Relaxed structures: Fm-3m CaS(100) on P63/mmc MoS2(0001)

5 cells of CaS(100) on 9 of MoS2(0001), with [001] along [1-100]; the film is strained by +0.5% and −3.3% in the plane and +0.7% along its normal. The learned potential PET-MAD placed the film on the substrate, for up to three pairs of terminations. DFT then relaxed up to 6 Å on each side of the interface, with the rest of the substrate held and the rest of the film rigid, and the same atoms of each slab alone.

The interface (35 Ca, 36 Mo and 107 S atoms), relaxed in r2SCAN+rVV10:
178
Lattice="0 5.4989 0 -14.2865 -2.7494 0 0 0 56" pbc="T T F"
S -12.7 -1.832 7.005
S -9.526 -1.832 7.005
S -11.113 0.918 7.005
S -7.938 0.918 7.005
S -4.763 0.918 7.005
S -1.589 0.918 7.005
S -6.351 3.667 7.005
S -3.176 3.667 7.005
S -0.001 3.667 7.005
Mo -11.114 -0.916 8.56
Mo -7.939 -0.916 8.56
Mo -4.764 -0.916 8.56
Mo -12.701 1.833 8.56
Mo -9.527 1.833 8.56
Mo -6.352 1.833 8.56
Mo -3.177 1.833 8.56
Mo -0.002 1.833 8.56
Mo -1.59 4.583 8.56
S -12.701 -1.831 10.116
S -9.526 -1.831 10.116
S -11.114 0.918 10.116
S -7.939 0.918 10.116
S -4.764 0.918 10.116
S -1.589 0.918 10.116
S -6.352 3.668 10.116
S -3.177 3.668 10.116
S -0.002 3.668 10.116
S -11.112 -0.916 13.166
S -7.937 -0.916 13.166
S -4.762 -0.916 13.166
S -12.699 1.833 13.166
S -9.524 1.833 13.166
S -6.349 1.833 13.166
S -3.175 1.833 13.166
S 0 1.833 13.166
S -1.587 4.582 13.166
Mo -12.699 -1.833 14.721
Mo -9.524 -1.833 14.721
Mo -11.112 0.916 14.721
Mo -7.937 0.916 14.721
Mo -4.762 0.916 14.721
Mo -1.587 0.916 14.721
Mo -6.349 3.666 14.721
Mo -3.175 3.666 14.721
Mo 0 3.666 14.721
S -11.112 -0.916 16.277
S -7.937 -0.916 16.277
S -4.762 -0.916 16.277
S -12.699 1.833 16.277
S -9.524 1.833 16.277
S -6.349 1.833 16.277
S -3.175 1.833 16.277
S 0 1.833 16.277
S -1.587 4.582 16.277
S -12.699 -1.833 19.367
S -9.524 -1.833 19.367
S -11.112 0.916 19.367
S -7.937 0.916 19.367
S -4.762 0.916 19.367
S -1.587 0.916 19.367
S -6.349 3.666 19.367
S -3.175 3.666 19.367
S 0 3.666 19.367
Mo -11.112 -0.916 20.922
Mo -7.937 -0.916 20.922
Mo -4.762 -0.916 20.922
Mo -12.699 1.833 20.922
Mo -9.524 1.833 20.922
Mo -6.349 1.833 20.922
Mo -3.175 1.833 20.922
Mo 0 1.833 20.922
Mo -1.587 4.582 20.922
S -12.699 -1.833 22.478
S -9.524 -1.833 22.478
S -11.112 0.916 22.478
S -7.937 0.916 22.478
S -4.762 0.916 22.478
S -1.587 0.916 22.478
S -6.349 3.666 22.478
S -3.175 3.666 22.478
S 0 3.666 22.478
S -11.111 -0.928 25.547
S -7.936 -0.917 25.549
S -12.697 1.827 25.546
S -9.525 1.826 25.547
S -6.347 1.83 25.548
S -3.175 1.822 25.546
S 0.001 1.832 25.548
S -4.759 4.573 25.547
S -1.588 4.579 25.547
Mo -12.698 -1.841 27.102
Mo -11.111 0.904 27.102
Mo -7.936 0.919 27.101
Mo -4.762 0.905 27.103
Mo -1.587 0.912 27.101
Mo -9.523 3.657 27.102
Mo -6.347 3.664 27.102
Mo -3.172 3.653 27.102
Mo 0.001 3.668 27.1
S -14.284 -0.909 28.657
S -11.11 -0.938 28.657
S -7.938 -0.909 28.657
S -12.691 1.825 28.66
S -9.531 1.823 28.659
S -6.343 1.835 28.659
S -3.178 1.814 28.658
S -4.753 4.565 28.659
S -1.591 4.582 28.66
S -14.044 -2.414 31.834
S -5.473 0.349 31.843
S -11.186 0.36 31.849
S -8.327 3.087 31.836
S -2.612 3.102 31.845
Ca -14.043 0.337 31.869
Ca -8.329 0.338 31.869
Ca -2.614 0.349 31.872
Ca -11.186 3.104 31.873
Ca -5.471 3.096 31.87
Ca -14.043 -2.408 34.674
S -14.043 0.341 34.686
Ca -11.186 0.347 34.678
S -8.329 0.342 34.686
Ca -5.472 0.345 34.676
S -2.614 0.346 34.687
S -11.186 3.097 34.687
Ca -8.328 3.091 34.675
S -5.471 3.094 34.686
Ca -2.614 3.095 34.677
S -14.043 -2.405 37.531
Ca -14.043 0.344 37.531
S -11.186 0.344 37.531
Ca -8.329 0.344 37.531
S -5.472 0.344 37.531
Ca -2.614 0.344 37.531
Ca -11.186 3.093 37.531
S -8.329 3.094 37.531
Ca -5.472 3.094 37.531
S -2.614 3.094 37.531
Ca -14.043 -2.405 40.394
S -14.043 0.344 40.394
Ca -11.186 0.344 40.394
S -8.329 0.344 40.394
Ca -5.472 0.344 40.394
S -2.614 0.344 40.394
S -11.186 3.093 40.394
Ca -8.329 3.094 40.394
S -5.472 3.094 40.394
Ca -2.614 3.094 40.394
S -14.043 -2.405 43.257
Ca -14.043 0.344 43.257
S -11.186 0.344 43.257
Ca -8.329 0.344 43.257
S -5.472 0.344 43.257
Ca -2.614 0.344 43.257
Ca -11.186 3.093 43.257
S -8.329 3.094 43.257
Ca -5.472 3.094 43.257
S -2.614 3.094 43.257
Ca -14.039 -2.406 46.126
S -14.041 0.344 46.091
Ca -11.182 0.343 46.126
S -8.327 0.344 46.091
Ca -5.467 0.343 46.126
S -2.612 0.344 46.091
S -11.184 3.093 46.091
Ca -8.325 3.092 46.126
S -5.47 3.093 46.091
Ca -2.61 3.092 46.126
Ca -14.038 0.343 48.898
Ca -8.324 0.343 48.898
Ca -2.609 0.343 48.898
Ca -11.181 3.092 48.898
Ca -5.466 3.092 48.898
S -14.039 -2.405 48.982
S -11.181 0.344 48.982
S -5.467 0.344 48.982
S -8.324 3.093 48.982
S -2.61 3.094 48.982

The strained slab of Fm-3m CaS(100) alone (35 Ca and 35 S atoms), relaxed in r2SCAN+rVV10:
70
Lattice="0 5.4989 0 -14.2865 -2.7494 0 0 0 30.24" pbc="T T F"
S -14.042 -2.413 6.53
S -11.185 0.337 6.53
S -5.47 0.336 6.53
S -8.328 3.086 6.53
S -2.613 3.086 6.53
Ca -14.042 0.336 6.625
Ca -8.328 0.336 6.625
Ca -2.613 0.336 6.625
Ca -11.185 3.086 6.626
Ca -5.47 3.086 6.625
Ca -14.044 -2.413 9.395
S -14.044 0.337 9.417
Ca -11.186 0.336 9.395
S -8.329 0.336 9.417
Ca -5.472 0.336 9.395
S -2.615 0.336 9.417
S -11.186 3.086 9.417
Ca -8.329 3.086 9.395
S -5.472 3.086 9.417
Ca -2.614 3.086 9.395
S -14.046 -2.413 12.258
Ca -14.046 0.336 12.258
S -11.188 0.336 12.258
Ca -8.331 0.336 12.258
S -5.474 0.336 12.258
Ca -2.616 0.336 12.258
Ca -11.188 3.086 12.258
S -8.331 3.086 12.258
Ca -5.474 3.086 12.258
S -2.616 3.086 12.258
Ca -14.046 -2.413 15.121
S -14.046 0.336 15.121
Ca -11.188 0.336 15.121
S -8.331 0.336 15.121
Ca -5.474 0.336 15.121
S -2.616 0.336 15.121
S -11.188 3.086 15.121
Ca -8.331 3.086 15.121
S -5.474 3.086 15.121
Ca -2.616 3.086 15.121
S -14.046 -2.413 17.984
Ca -14.046 0.336 17.984
S -11.188 0.336 17.984
Ca -8.331 0.336 17.984
S -5.474 0.336 17.984
Ca -2.616 0.336 17.984
Ca -11.188 3.086 17.984
S -8.331 3.086 17.984
Ca -5.474 3.086 17.984
S -2.616 3.086 17.984
S -14.043 0.336 20.818
S -8.329 0.336 20.818
S -2.614 0.336 20.818
S -11.186 3.086 20.818
S -5.472 3.086 20.818
Ca -14.041 -2.414 20.853
Ca -11.184 0.335 20.853
Ca -5.469 0.335 20.853
Ca -8.327 3.085 20.853
Ca -2.612 3.085 20.853
Ca -14.041 0.335 23.626
Ca -8.326 0.335 23.626
Ca -2.611 0.335 23.626
Ca -11.183 3.084 23.626
Ca -5.469 3.085 23.626
S -14.041 -2.413 23.709
S -11.184 0.336 23.709
S -5.469 0.336 23.709
S -8.326 3.086 23.709
S -2.612 3.086 23.709
